Relaxed structures: Pm-3m ScAl3(100) on C2/c Y2SiO5(10-1)

10 cells of ScAl3(100) on 2 of Y2SiO5(10-1), with [03-1] along [101]; the film is strained by +3.9% and −3.2% in the plane and +0.1% along its normal. The learned potential PET-MAD placed the film on the substrate, for up to three pairs of terminations. DFT then relaxed up to 6 Å on each side of the interface, with the rest of the substrate held and the rest of the film rigid, and the same atoms of each slab alone.

The interface (90 Al, 160 O, 30 Sc, 32 Si and 64 Y atoms), relaxed in r2SCAN+rVV10:
376
Lattice="0 12.4875 0 -13.4079 0 0 0 0 44.8" pbc="T T F"
O -10.424 3.178 6.68
O -3.72 3.178 6.68
O -13.013 9.418 6.655
O -6.309 9.418 6.655
O -11.624 0.654 6.817
O -4.92 0.654 6.817
O -11.823 6.897 6.82
O -5.119 6.897 6.82
Y -11.698 4.808 7.38
Y -4.994 4.808 7.38
Y -11.753 11.051 7.374
Y -5.049 11.051 7.374
Si -10.818 1.858 7.53
Si -4.114 1.858 7.53
Si -12.64 8.102 7.519
Si -5.936 8.102 7.519
O -7.081 4.35 7.61
O -0.377 4.35 7.61
O -9.669 10.589 7.611
O -2.965 10.589 7.611
Y -7.441 2.315 8.324
Y -0.737 2.315 8.324
O -7.265 7.563 8.345
O -0.561 7.563 8.345
Y -9.325 8.552 8.326
Y -2.621 8.552 8.326
O -9.497 1.316 8.367
O -2.793 1.316 8.367
O -11.886 2.506 8.645
O -5.182 2.506 8.645
O -11.584 8.751 8.645
O -4.88 8.751 8.645
O -7.081 0.091 9.012
O -0.377 0.091 9.012
O -9.677 6.327 9.012
O -2.973 6.327 9.012
Y -7.578 5.545 9.415
Y -0.874 5.545 9.415
Y -9.175 11.784 9.42
Y -2.471 11.784 9.42
O -12.025 5.298 9.592
O -5.321 5.298 9.592
O -11.437 11.54 9.589
O -4.733 11.54 9.589
O -7.439 3.351 10.206
O -0.736 3.351 10.206
O -9.323 9.591 10.208
O -2.619 9.591 10.208
Si -12.803 12.168 10.249
Si -6.099 12.168 10.249
Si -10.657 5.924 10.253
Si -3.953 5.924 10.253
Y -11.762 3.095 10.783
Y -5.058 3.095 10.783
Y -11.702 9.342 10.782
Y -4.998 9.342 10.782
O -10.036 4.613 10.987
O -3.332 4.613 10.987
O -6.728 10.858 10.979
O -0.025 10.858 10.979
O -12.49 0.916 11.219
O -5.786 0.916 11.219
O -10.968 7.162 11.219
O -4.264 7.162 11.219
O -7.665 5.852 11.737
O -0.961 5.852 11.737
O -9.094 12.095 11.739
O -2.389 12.095 11.739
O -10.065 2.121 12.024
O -3.361 2.121 12.024
O -13.399 8.365 12.024
O -6.695 8.365 12.024
Y -8.346 3.652 12.215
Y -1.642 3.652 12.215
Y -8.414 9.896 12.215
Y -1.71 9.896 12.215
O -12.759 3.321 12.695
O -6.055 3.321 12.695
O -10.705 9.565 12.695
O -4.001 9.565 12.695
Si -9.445 0.807 12.766
Si -2.741 0.807 12.766
Si -7.315 7.051 12.766
Si -0.611 7.051 12.766
Y -12.559 1.166 13.438
Y -5.855 1.166 13.438
Y -10.905 7.409 13.438
Y -4.201 7.409 13.438
O -8.118 1.431 13.51
O -1.414 1.431 13.51
O -8.642 7.675 13.51
O -1.938 7.675 13.51
O -10.494 0.32 13.912
O -3.79 0.32 13.912
O -12.97 6.564 13.912
O -6.266 6.564 13.912
O -10.494 5.276 14.113
O -3.79 5.276 14.113
O -12.97 11.52 14.113
O -6.266 11.52 14.113
O -8.118 4.165 14.515
O -1.414 4.165 14.515
O -8.642 10.408 14.515
O -1.938 10.408 14.515
Y -12.559 4.43 14.587
Y -5.855 4.43 14.587
Y -10.905 10.674 14.587
Y -4.201 10.674 14.587
O -12.759 2.274 15.33
O -6.055 2.274 15.33
Si -9.445 4.789 15.259
Si -2.741 4.789 15.259
O -10.705 8.518 15.33
O -4.001 8.518 15.33
Si -7.315 11.032 15.259
Si -0.611 11.032 15.259
Y -8.346 1.943 15.81
Y -1.642 1.943 15.81
Y -8.414 8.187 15.81
Y -1.71 8.187 15.81
O -10.065 3.474 16.001
O -3.361 3.474 16.001
O -13.399 9.718 16.001
O -6.695 9.718 16.001
O -9.074 6.005 16.252
O -2.37 6.005 16.252
O -7.686 12.249 16.252
O -0.982 12.249 16.252
O -12.426 4.715 16.839
O -5.722 4.715 16.839
O -11.038 10.959 16.839
O -4.334 10.959 16.839
O -10.047 1.002 17.09
O -3.344 1.002 17.09
O -6.713 7.246 17.09
O -0.009 7.246 17.09
Y -11.765 2.533 17.281
Y -5.062 2.533 17.281
Y -11.698 8.777 17.281
Y -4.994 8.777 17.281
O -7.353 2.202 17.761
O -0.649 2.202 17.761
Si -12.797 5.932 17.832
Si -6.093 5.932 17.832
O -9.407 8.446 17.761
O -2.703 8.446 17.761
Si -10.667 12.175 17.832
Si -3.963 12.175 17.832
Y -7.553 0.046 18.504
Y -0.849 0.046 18.504
Y -9.207 6.29 18.504
Y -2.503 6.29 18.504
O -11.994 0.312 18.576
O -5.29 0.312 18.576
O -11.47 6.556 18.576
O -4.766 6.556 18.576
O -7.142 5.444 18.979
O -0.438 5.444 18.979
O -9.618 11.688 18.979
O -2.914 11.688 18.979
O -9.618 4.157 19.179
O -2.914 4.157 19.179
O -7.142 10.4 19.179
O -0.438 10.4 19.179
O -11.994 3.046 19.581
O -5.29 3.046 19.581
O -11.47 9.289 19.581
O -4.766 9.289 19.581
Y -7.553 3.311 19.654
Y -0.849 3.311 19.654
Y -9.207 9.555 19.654
Y -2.503 9.555 19.654
Si -10.667 3.669 20.325
Si -3.963 3.669 20.325
Si -12.797 9.913 20.325
Si -6.093 9.913 20.325
O -7.353 1.155 20.396
O -0.649 1.155 20.396
O -9.407 7.399 20.396
O -2.703 7.399 20.396
Y -11.765 0.824 20.877
Y -5.062 0.824 20.877
Y -11.698 7.068 20.877
Y -4.994 7.068 20.877
O -6.737 8.595 21.046
O -0.03 8.585 21.03
O -10.044 2.344 21.051
O -3.338 2.351 21.061
O -11.031 4.88 21.329
O -4.338 4.887 21.313
O -12.439 11.111 21.358
O -5.726 11.114 21.352
O -0.902 3.542 21.861
O -7.668 3.576 21.868
O -9.205 9.776 21.887
O -2.445 9.798 21.89
O -13.378 6.108 22.114
O -6.679 6.111 22.158
O -10.101 12.347 22.174
O -3.389 12.338 22.179
Y -8.328 1.374 22.283
Y -1.623 1.352 22.283
Y -8.456 7.624 22.327
Y -1.736 7.625 22.289
Si -0.642 4.801 22.811
O -12.668 1.108 22.905
O -5.957 1.115 22.916
Si -7.36 4.804 22.855
O -4.066 7.364 22.929
Si -9.425 11.028 22.851
Si -2.709 11.03 22.877
O -10.764 7.351 22.96
O -2.04 5.436 23.388
O -8.005 11.651 23.397
O -8.724 5.45 23.5
O -1.32 11.664 23.487
Y -11.016 5.237 23.602
Y -4.328 5.227 23.582
Y -12.457 11.508 23.676
Y -5.758 11.488 23.665
O -13.103 4.418 24.087
O -6.371 4.352 24.067
O -3.634 10.642 24.175
O -10.301 10.695 24.203
O -6.13 9.341 24.335
O -12.822 9.361 24.259
O -8.195 1.948 24.424
O -1.46 1.951 24.394
O -10.571 3.154 24.381
O -3.839 3.161 24.377
O -8.547 8.18 24.533
O -1.842 8.168 24.492
Y -12.655 2.273 24.853
Y -5.935 2.266 24.872
Y -10.848 8.402 25.044
Y -4.127 8.416 24.959
Si -9.328 2.717 25.311
Si -2.579 2.725 25.28
Si -0.553 8.83 25.27
Si -7.288 8.849 25.364
O -6.408 0.143 25.623
Y -1.598 6.028 25.575
O -3.851 6.118 25.582
Y -8.62 12.16 25.567
O -13.015 0.145 25.656
O -10.641 6.061 25.659
Y -8.391 6.08 25.739
Y -1.869 12.135 25.71
O -13.284 7.487 25.953
O -1.782 3.883 26.09
O -6.649 7.544 26.142
O -8.59 3.881 26.154
O -1.126 10.047 26.167
O -7.827 10.119 26.204
O -9.801 1.499 26.275
O -3.03 1.518 26.261
Al -4.12 5.575 27.486
Al -10.902 5.698 27.541
Al -12.927 0.321 27.59
Al -6.238 0.359 27.553
Al -12.15 2.905 27.909
Al -5.311 2.999 27.917
Al -7.832 4.068 27.895
Al -13.339 6.982 27.899
Al -1.387 4.126 27.96
Al -6.508 6.672 27.953
Al -9.448 8 28.005
Al -4.971 9.132 28.047
Al -1.078 10.206 28.012
Al -7.984 10.469 28.047
Al -3.901 11.504 27.994
Al -9.344 1.399 28.073
Al -2.828 1.623 28.074
Al -2.576 7.793 28.099
Al -11.814 9.224 28.096
Al -10.511 11.476 28.088
Al -10.015 3.522 29.759
Sc -12.683 4.858 29.838
Sc -7.313 2.227 29.944
Al -0.566 2.286 29.874
Sc -8.627 6.006 29.868
Al -7.245 8.496 29.916
Sc -1.81 12.227 29.873
Sc -11.316 1.01 30.025
Al -4.611 1.007 29.974
Sc -3.313 3.561 29.978
Al -5.968 4.715 30.023
Al -1.929 6.035 30.029
Sc -4.602 7.184 30.035
Al -11.269 7.308 29.972
Al -3.239 9.735 30.032
Al -12.55 10.996 30.013
Sc -5.942 11.023 29.991
Sc -0.546 8.519 30.114
Al -8.646 12.224 30.13
Sc -9.884 9.736 30.183
Al -13.307 0.418 32.015
Al -6.599 0.398 32.043
Al -2.59 1.626 31.988
Al -9.312 1.694 32.021
Al -11.987 2.919 32.003
Al -5.274 2.879 32.031
Al -7.959 4.137 31.992
Al -1.227 4.111 31.997
Al -10.618 5.362 31.961
Al -13.308 6.607 32.048
Al -6.622 6.635 32.033
Al -5.254 9.129 32.038
Al -3.91 11.629 32.028
Al -3.926 5.374 32.056
Al -9.257 7.837 32.063
Al -2.591 7.882 32.077
Al -11.946 9.126 32.083
Al -7.901 10.357 32.08
Al -1.244 10.402 32.051
Al -10.616 11.65 32.087
Sc -11.292 1.014 34.087
Al -4.589 1.014 34.095
Sc -7.27 2.263 34.087
Al -0.567 2.263 34.095
Al -9.952 3.512 34.095
Sc -3.247 3.511 34.087
Sc -12.633 4.76 34.087
Al -5.93 4.76 34.095
Sc -8.611 6.009 34.087
Al -1.907 6.009 34.095
Al -11.293 7.258 34.095
Sc -4.588 7.258 34.087
Al -7.27 8.507 34.095
Sc -0.566 8.506 34.087
Sc -9.951 9.755 34.087
Al -3.248 9.755 34.095
Al -12.634 11.004 34.095
Sc -5.929 11.004 34.087
Al -8.611 12.253 34.095
Sc -1.907 12.253 34.087
Al -13.304 0.395 36.16
Al -6.599 0.392 36.156
Al -9.282 1.644 36.16
Al -2.576 1.64 36.156
Al -11.962 2.889 36.156
Al -5.259 2.893 36.16
Al -7.939 4.138 36.156
Al -1.237 4.142 36.16
Al -10.622 5.39 36.16
Al -3.917 5.387 36.156
Al -13.302 6.635 36.156
Al -6.6 6.639 36.16
Al -9.28 7.884 36.156
Al -2.578 7.888 36.16
Al -11.963 9.137 36.16
Al -5.258 9.133 36.156
Al -7.941 10.386 36.16
Al -1.235 10.382 36.156
Al -10.621 11.63 36.156
Al -3.918 11.634 36.16
Sc -11.293 1.016 38.17
Al -4.588 1.018 38.188
Sc -7.271 2.265 38.17
Al -0.565 2.267 38.188
Al -9.951 3.515 38.188
Sc -3.249 3.514 38.17
Sc -12.634 4.763 38.17
Al -5.928 4.764 38.188
Sc -8.612 6.011 38.17
Al -1.906 6.013 38.188
Al -11.291 7.262 38.188
Sc -4.589 7.26 38.17
Al -7.269 8.51 38.188
Sc -0.567 8.509 38.17
Sc -9.953 9.758 38.17
Al -3.247 9.759 38.188
Al -12.632 11.008 38.188
Sc -5.93 11.006 38.17
Al -8.61 12.257 38.188
Sc -1.908 12.255 38.17

The strained slab of Pm-3m ScAl3(100) alone (90 Al and 30 Sc atoms), relaxed in r2SCAN+rVV10:
120
Lattice="0 12.4875 0 -13.4079 0 0 0 0 24" pbc="T T F"
Al -6.574 0.401 6.844
Al -2.552 1.65 6.844
Al -11.937 2.899 6.844
Al -7.915 4.147 6.844
Al -3.893 5.396 6.844
Al -13.278 6.645 6.844
Al -9.256 7.894 6.844
Al -5.233 9.143 6.844
Al -1.211 10.391 6.844
Al -10.597 11.64 6.844
Al -13.279 0.402 6.864
Al -9.257 1.651 6.864
Al -5.234 2.899 6.864
Al -1.212 4.148 6.864
Al -10.598 5.397 6.864
Al -6.575 6.646 6.864
Al -2.553 7.894 6.864
Al -11.938 9.143 6.864
Al -7.916 10.392 6.864
Al -3.894 11.641 6.864
Al -4.564 1.026 8.905
Al -0.541 2.275 8.905
Al -9.927 3.523 8.905
Al -5.905 4.772 8.905
Al -1.882 6.021 8.905
Al -11.268 7.269 8.905
Al -7.245 8.518 8.905
Al -3.223 9.767 8.905
Al -12.609 11.016 8.905
Al -8.586 12.264 8.905
Sc -11.268 1.026 8.951
Sc -7.245 2.274 8.951
Sc -3.223 3.523 8.951
Sc -12.608 4.772 8.951
Sc -8.586 6.02 8.951
Sc -4.564 7.269 8.951
Sc -0.541 8.518 8.951
Sc -9.927 9.767 8.951
Sc -5.905 11.015 8.951
Sc -1.882 12.264 8.951
Al -13.279 0.402 10.982
Al -6.574 0.401 10.987
Al -9.257 1.65 10.982
Al -2.552 1.65 10.987
Al -11.938 2.899 10.987
Al -5.234 2.899 10.982
Al -7.915 4.148 10.987
Al -1.212 4.148 10.982
Al -10.597 5.397 10.982
Al -3.893 5.396 10.987
Al -13.278 6.645 10.987
Al -6.575 6.645 10.982
Al -9.256 7.894 10.987
Al -2.553 7.894 10.982
Al -11.938 9.143 10.982
Al -5.234 9.143 10.987
Al -7.916 10.392 10.982
Al -1.211 10.391 10.987
Al -10.597 11.64 10.987
Al -3.893 11.64 10.982
Sc -11.267 1.025 13.038
Al -4.564 1.026 13.047
Sc -7.245 2.274 13.038
Al -0.541 2.274 13.047
Al -9.927 3.523 13.047
Sc -3.222 3.523 13.038
Sc -12.608 4.772 13.038
Al -5.905 4.772 13.047
Sc -8.585 6.02 13.038
Al -1.882 6.021 13.047
Al -11.268 7.269 13.047
Sc -4.563 7.269 13.038
Al -7.245 8.518 13.047
Sc -0.541 8.518 13.038
Sc -9.926 9.767 13.038
Al -3.223 9.767 13.047
Al -12.609 11.016 13.047
Sc -5.904 11.015 13.038
Al -8.586 12.264 13.047
Sc -1.881 12.264 13.038
Al -13.279 0.407 15.112
Al -6.573 0.403 15.108
Al -9.256 1.656 15.112
Al -2.551 1.652 15.108
Al -11.937 2.901 15.108
Al -5.234 2.905 15.112
Al -7.914 4.149 15.108
Al -1.212 4.153 15.112
Al -10.597 5.402 15.112
Al -3.892 5.398 15.108
Al -13.277 6.647 15.108
Al -6.575 6.651 15.112
Al -9.255 7.896 15.108
Al -2.553 7.899 15.112
Al -11.938 9.148 15.112
Al -5.233 9.145 15.108
Al -7.916 10.397 15.112
Al -1.21 10.393 15.108
Al -10.596 11.642 15.108
Al -3.893 11.646 15.112
Sc -11.268 1.028 17.121
Al -4.562 1.029 17.139
Sc -7.246 2.277 17.121
Al -0.54 2.278 17.139
Al -9.926 3.527 17.139
Sc -3.224 3.525 17.121
Sc -12.609 4.774 17.121
Al -5.903 4.776 17.139
Sc -8.587 6.023 17.121
Al -1.881 6.024 17.139
Al -11.266 7.273 17.139
Sc -4.564 7.272 17.121
Al -7.244 8.522 17.139
Sc -0.542 8.52 17.121
Sc -9.928 9.769 17.121
Al -3.222 9.771 17.139
Al -12.607 11.019 17.139
Sc -5.905 11.018 17.121
Al -8.585 12.268 17.139
Sc -1.883 12.267 17.121

The interface (90 Al, 160 O, 30 Sc, 32 Si and 64 Y atoms), relaxed in r2SCAN+rVV10:
376
Lattice="0 12.4875 0 -13.4079 0 0 0 0 44.8" pbc="T T F"
O -9.46 6.205 6.529
O -2.756 6.205 6.529
O -7.301 12.444 6.531
O -0.597 12.444 6.531
O -12.034 5.324 6.967
O -5.33 5.324 6.967
O -11.432 11.562 6.965
O -4.728 11.562 6.965
Y -7.505 5.537 7.115
Y -0.8 5.537 7.115
Y -9.258 11.778 7.111
Y -2.554 11.778 7.111
Si -10.624 5.902 7.596
Si -3.92 5.902 7.596
Si -12.84 12.144 7.598
Si -6.136 12.144 7.598
O -7.407 3.556 7.721
O -0.704 3.556 7.721
O -9.353 9.799 7.722
O -2.649 9.799 7.722
Y -11.947 3.179 8.229
Y -5.243 3.179 8.229
Y -11.516 9.421 8.229
Y -4.812 9.421 8.229
O -12.511 0.965 8.536
O -5.807 0.965 8.536
O -10.191 4.616 8.537
O -3.487 4.616 8.537
O -10.945 7.208 8.539
O -4.24 7.208 8.539
O -13.268 10.86 8.543
O -6.564 10.86 8.543
O -7.731 5.846 9.254
O -1.027 5.846 9.254
O -9.031 12.091 9.25
O -2.327 12.091 9.25
O -10.101 2.072 9.37
O -3.397 2.072 9.37
O -13.364 8.314 9.371
O -6.66 8.314 9.371
Y -8.448 3.655 9.649
Y -1.744 3.655 9.649
Y -8.31 9.901 9.649
Y -1.606 9.901 9.649
Si -9.475 0.823 10.201
Si -2.771 0.823 10.201
O -12.797 3.321 10.159
O -6.093 3.321 10.159
Si -7.286 7.066 10.205
Si -0.582 7.066 10.205
O -10.667 9.565 10.16
O -3.963 9.565 10.16
Y -12.61 1.146 10.826
Y -5.906 1.146 10.826
Y -10.854 7.391 10.828
Y -4.15 7.391 10.828
O -8.174 1.468 10.961
O -1.47 1.468 10.961
O -8.587 7.712 10.963
O -1.883 7.712 10.963
O -10.54 0.327 11.32
O -3.836 0.327 11.32
O -12.926 6.572 11.326
O -6.222 6.572 11.326
O -10.487 5.271 11.562
O -3.783 5.271 11.562
O -12.979 11.515 11.562
O -6.275 11.515 11.562
O -8.118 4.165 11.965
O -1.414 4.165 11.965
Y -12.559 4.43 12.037
Y -5.855 4.43 12.037
O -8.642 10.408 11.965
O -1.938 10.408 11.965
Y -10.905 10.674 12.037
Y -4.201 10.674 12.037
Si -9.445 4.789 12.709
Si -2.741 4.789 12.709
Si -7.315 11.032 12.709
Si -0.611 11.032 12.709
O -12.759 2.274 12.78
O -6.055 2.274 12.78
O -10.705 8.518 12.78
O -4.001 8.518 12.78
Y -8.346 1.943 13.26
Y -1.642 1.943 13.26
Y -8.414 8.187 13.26
Y -1.71 8.187 13.26
O -10.065 3.474 13.451
O -3.361 3.474 13.451
O -13.399 9.718 13.451
O -6.695 9.718 13.451
O -9.074 6.005 13.702
O -2.37 6.005 13.702
O -7.686 12.249 13.702
O -0.982 12.249 13.702
O -12.426 4.715 14.289
O -5.722 4.715 14.289
O -11.038 10.959 14.289
O -4.334 10.959 14.289
O -10.047 1.002 14.54
O -3.344 1.002 14.54
O -6.713 7.246 14.54
O -0.009 7.246 14.54
Y -11.765 2.533 14.731
Y -5.062 2.533 14.731
Y -11.698 8.777 14.731
Y -4.994 8.777 14.731
O -7.353 2.202 15.211
O -0.649 2.202 15.211
O -9.407 8.446 15.211
O -2.703 8.446 15.211
Si -12.797 5.932 15.282
Si -6.093 5.932 15.282
Si -10.667 12.175 15.282
Si -3.963 12.175 15.282
Y -7.553 0.046 15.954
Y -0.849 0.046 15.954
O -11.994 0.312 16.026
O -5.29 0.312 16.026
Y -9.207 6.29 15.954
Y -2.503 6.29 15.954
O -11.47 6.556 16.026
O -4.766 6.556 16.026
O -7.142 5.444 16.429
O -0.438 5.444 16.429
O -9.618 11.688 16.429
O -2.914 11.688 16.429
O -9.618 4.157 16.629
O -2.914 4.157 16.629
O -7.142 10.4 16.629
O -0.438 10.4 16.629
O -11.994 3.046 17.031
O -5.29 3.046 17.031
O -11.47 9.289 17.031
O -4.766 9.289 17.031
Y -7.553 3.311 17.104
Y -0.849 3.311 17.104
Y -9.207 9.555 17.104
Y -2.503 9.555 17.104
O -7.353 1.155 17.846
O -0.649 1.155 17.846
Si -10.667 3.669 17.775
Si -3.963 3.669 17.775
O -9.407 7.399 17.846
O -2.703 7.399 17.846
Si -12.797 9.913 17.775
Si -6.093 9.913 17.775
Y -11.765 0.824 18.326
Y -5.062 0.824 18.326
Y -11.698 7.068 18.326
Y -4.994 7.068 18.326
O -10.047 2.355 18.517
O -3.344 2.355 18.517
O -6.713 8.599 18.517
O -0.009 8.599 18.517
O -11.038 4.886 18.768
O -4.334 4.886 18.768
O -12.426 11.13 18.768
O -5.722 11.13 18.768
O -7.686 3.596 19.355
O -0.982 3.596 19.355
O -9.074 9.84 19.355
O -2.37 9.84 19.355
O -13.399 6.127 19.606
O -6.695 6.127 19.606
O -10.065 12.37 19.606
O -3.361 12.37 19.606
Y -8.346 1.414 19.797
Y -1.642 1.414 19.797
Y -8.414 7.658 19.797
Y -1.71 7.658 19.797
O -12.759 1.083 20.277
O -6.055 1.083 20.277
Si -7.315 4.812 20.349
Si -0.611 4.812 20.349
O -10.705 7.327 20.277
O -4.001 7.327 20.277
Si -9.445 11.056 20.349
Si -2.741 11.056 20.349
Y -10.875 5.188 21.035
Y -4.176 5.189 21.037
Y -12.595 11.431 21.041
Y -5.891 11.435 21.043
O -1.925 5.448 21.104
O -8.627 5.454 21.105
O -8.139 11.672 21.134
O -1.431 11.689 21.116
O -12.928 4.304 21.446
O -6.228 4.303 21.446
O -10.556 10.546 21.426
O -3.847 10.555 21.433
O -10.456 2.923 21.634
O -3.758 2.93 21.646
O -12.994 9.171 21.617
O -6.296 9.195 21.649
O -8.091 1.808 22.065
O -1.39 1.832 22.078
Y -12.542 2.218 22.139
Y -5.842 2.226 22.148
O -8.657 8.129 22.108
O -1.957 8.106 22.082
Y -10.919 8.447 22.143
Y -4.224 8.452 22.133
Si -9.348 2.568 22.756
Si -2.653 2.584 22.775
Si -7.38 8.854 22.8
Si -0.686 8.851 22.754
O -10.812 6.369 22.916
O -4.131 6.372 22.904
O -12.703 0.129 23.012
O -6.01 0.131 23.018
O -8.851 3.866 23.532
Y -8.462 6.036 23.502
Y -1.767 6.056 23.487
O -1.069 10.199 23.534
Y -1.556 12.336 23.546
O -2.174 3.889 23.553
O -7.74 10.185 23.624
Y -8.255 12.319 23.569
O -9.836 1.525 23.921
O -3.143 1.528 23.926
O -0.18 7.839 23.942
O -6.871 7.808 23.951
O -10.156 11.379 24.338
O -12.192 2.648 24.376
O -5.49 2.669 24.391
O -4.324 8.843 24.404
O -3.424 11.4 24.373
O -13.308 5.131 24.465
O -6.633 5.118 24.47
O -11.066 8.828 24.457
Y -11.729 0.39 25.024
Y -5.021 0.402 25.004
Y -11.613 6.564 25.017
Y -4.956 6.615 25.002
O -2.928 5.811 25.245
Si -12.929 3.787 25.271
Si -6.237 3.794 25.304
O -9.63 5.721 25.267
Si -10.436 10.087 25.26
Si -3.707 10.073 25.25
Y -9.654 3.565 25.608
Y -2.964 3.668 25.64
Y -0.251 9.757 25.553
O -7.27 12.101 25.648
O -0.566 12.078 25.608
Y -6.99 9.789 25.685
O -0.712 3.061 26.097
O -7.359 3.047 26.205
O -2.44 9.603 26.152
O -9.183 9.669 26.197
O -11.667 10.702 26.188
O -4.938 10.683 26.188
O -11.765 4.367 26.303
O -5.074 4.458 26.293
Al -7.672 12.294 27.534
Al -0.97 12.264 27.498
Al -10.327 1.143 27.847
Al -3.865 1.221 27.929
Al -6.692 2.288 27.944
Al -0.383 2.41 27.856
Al -6.329 8.025 27.965
Al -2.274 9.672 28.022
Al -5.039 11.043 28.024
Al -11.864 4.71 28.146
Al -5.089 4.736 28.143
Al -9.175 9.499 28.05
Al -11.959 10.826 28.053
Al -1.249 5.904 28.201
Al -8.028 5.96 28.172
Al -3.767 7.136 28.245
Al -10.621 7.18 28.206
Al -13.191 8.301 28.151
Al -9.231 3.527 28.461
Al -2.633 3.612 28.522
Al -9.872 11.608 29.841
Sc -12.596 0.406 29.908
Sc -7.163 10.329 29.896
Al -5.813 0.356 30.028
Al -4.502 9.07 30.02
Sc -3.132 11.606 30.013
Sc -8.456 1.517 30.146
Al -11.169 2.822 30.145
Al -7.229 4.08 30.149
Al -0.461 10.339 30.083
Al -1.887 1.61 30.159
Sc -4.608 2.858 30.25
Sc -0.445 4.077 30.217
Al -12.564 6.616 30.195
Al -8.497 7.815 30.15
Sc -1.826 7.851 30.212
Sc -11.197 9.107 30.168
Sc -9.928 5.386 30.299
Al -3.182 5.375 30.344
Sc -5.849 6.538 30.269
Al -10.527 0.935 32.136
Al -9.188 9.746 32.135
Al -11.891 11.003 32.129
Al -5.175 10.957 32.115
Al -7.821 12.169 32.138
Al -1.141 12.208 32.126
Al -3.84 0.94 32.178
Al -13.204 2.18 32.166
Al -6.534 2.186 32.202
Al -9.198 3.44 32.217
Al -2.491 3.435 32.235
Al -11.882 4.706 32.227
Al -7.867 5.97 32.238
Al -1.159 5.968 32.239
Al -10.542 7.251 32.239
Al -3.853 7.261 32.234
Al -13.223 8.5 32.205
Al -6.524 8.502 32.158
Al -2.512 9.747 32.168
Al -5.186 4.711 32.256
Sc -12.551 0.347 34.242
Sc -8.528 1.596 34.242
Sc -4.506 2.845 34.242
Sc -0.483 4.094 34.242
Sc -9.869 5.342 34.242
Sc -5.847 6.591 34.242
Sc -1.824 7.84 34.242
Sc -11.21 9.089 34.242
Sc -7.187 10.337 34.242
Sc -3.165 11.586 34.242
Al -5.847 0.348 34.25
Al -1.825 1.596 34.25
Al -11.211 2.845 34.25
Al -7.188 4.094 34.25
Al -3.166 5.343 34.25
Al -12.551 6.591 34.25
Al -8.529 7.84 34.25
Al -4.507 9.089 34.25
Al -0.484 10.338 34.25
Al -9.87 11.586 34.25
Al -10.54 0.978 36.315
Al -3.835 0.974 36.311
Al -13.22 2.223 36.311
Al -6.518 2.227 36.315
Al -9.198 3.471 36.311
Al -2.495 3.475 36.315
Al -11.881 4.724 36.315
Al -5.175 4.72 36.311
Al -7.859 5.973 36.315
Al -1.153 5.969 36.311
Al -10.539 7.218 36.311
Al -3.836 7.221 36.315
Al -13.222 8.47 36.315
Al -6.516 8.466 36.311
Al -9.199 9.719 36.315
Al -2.494 9.715 36.311
Al -11.879 10.964 36.311
Al -5.177 10.968 36.315
Al -7.857 12.213 36.311
Al -1.155 12.216 36.315
Sc -12.552 0.35 38.325
Al -5.846 0.351 38.343
Sc -8.53 1.599 38.325
Al -1.824 1.6 38.343
Al -11.209 2.849 38.343
Sc -4.507 2.848 38.325
Al -7.187 4.098 38.343
Sc -0.485 4.096 38.325
Sc -9.87 5.345 38.325
Al -3.164 5.346 38.343
Al -12.55 6.595 38.343
Sc -5.848 6.594 38.325
Al -8.528 7.844 38.343
Sc -1.826 7.843 38.325
Sc -11.211 9.091 38.325
Al -4.505 9.093 38.343
Sc -7.189 10.34 38.325
Al -0.483 10.341 38.343
Al -9.868 11.59 38.343
Sc -3.166 11.589 38.325
